Relaxed point defects in KCsSi2 (P23)

Each is one defect in a periodic cell, named by the atoms that it adds and removes. Nearby atoms may have rearranged, and its site needn't be the most stable one. Unless it was free, the lattice is the bulk crystal's, which may come from another functional.

One K vacancy (Cs16K15Si32, net moment 1 μB), relaxed in r2SCAN:
63
Lattice="13.1598 0 0 0 13.1598 0 13.1598 13.1598 13.1598" pbc="T T T"
Si 3.918 5.735 0.692
Si 0.883 0.883 0.883
Si 2.271 7.451 0.898
K 8.867 11.362 0.869
Si 12.352 12.318 0.883
K 4.44 1.834 0.99
Si 10.96 5.796 1.024
Si 9.246 7.469 0.999
K 14.15 4.44 1.834
K 12.337 8.767 1.859
Cs 5.759 8.46 2.162
Si 5.906 12.179 2.211
Cs 2.3 10.951 2.276
Si 7.451 14.057 2.271
Cs 10.951 15.435 2.3
Cs 7.12 4.708 2.462
Si 7.615 12.286 3.891
Si 5.735 13.852 3.918
K 11.428 12.253 4.412
K 14.994 14.15 4.44
K 8.81 8.78 4.517
Cs 11.057 5.793 4.74
Cs 15.622 7.12 4.708
Si 12.571 9.195 5.602
Si 13.852 17.078 5.735
Si 5.945 7.585 5.84
Si 14.183 10.96 5.796
Cs 17.9 11.057 5.793
Cs 8.46 15.322 5.759
Si 12.179 15.371 5.906
Si 7.585 19 5.945
Cs 17.868 15.622 7.12
Si 12.336 10.819 7.368
Cs 8.487 11.184 7.438
Si 14.159 9.246 7.469
Si 14.057 15.431 7.451
Si 7.603 7.603 7.603
Si 12.286 17.051 7.615
Si 19 19.104 7.585
Cs 15.322 18.919 8.46
Cs 11.184 20.597 8.487
K 17.677 8.81 8.78
K 15.019 12.337 8.767
K 21.939 17.677 8.81
K 11.362 14.029 8.867
Si 18.762 12.571 9.195
Si 20.629 14.159 9.246
Si 20.528 12.336 10.819
Cs 10.937 10.937 10.937
Si 18.956 14.183 10.96
Cs 15.435 15.459 10.951
Cs 18.952 17.9 11.057
Cs 20.597 21.647 11.184
K 12.253 17.571 11.428
K 14.029 22.027 11.362
Si 15.371 19.065 12.179
Si 14.043 12.352 12.318
K 21.927 15.019 12.337
Si 23.979 20.528 12.336
Si 17.051 20.774 12.286
K 17.571 24.588 12.253
Si 25.478 14.043 12.352
Si 22.355 18.762 12.571
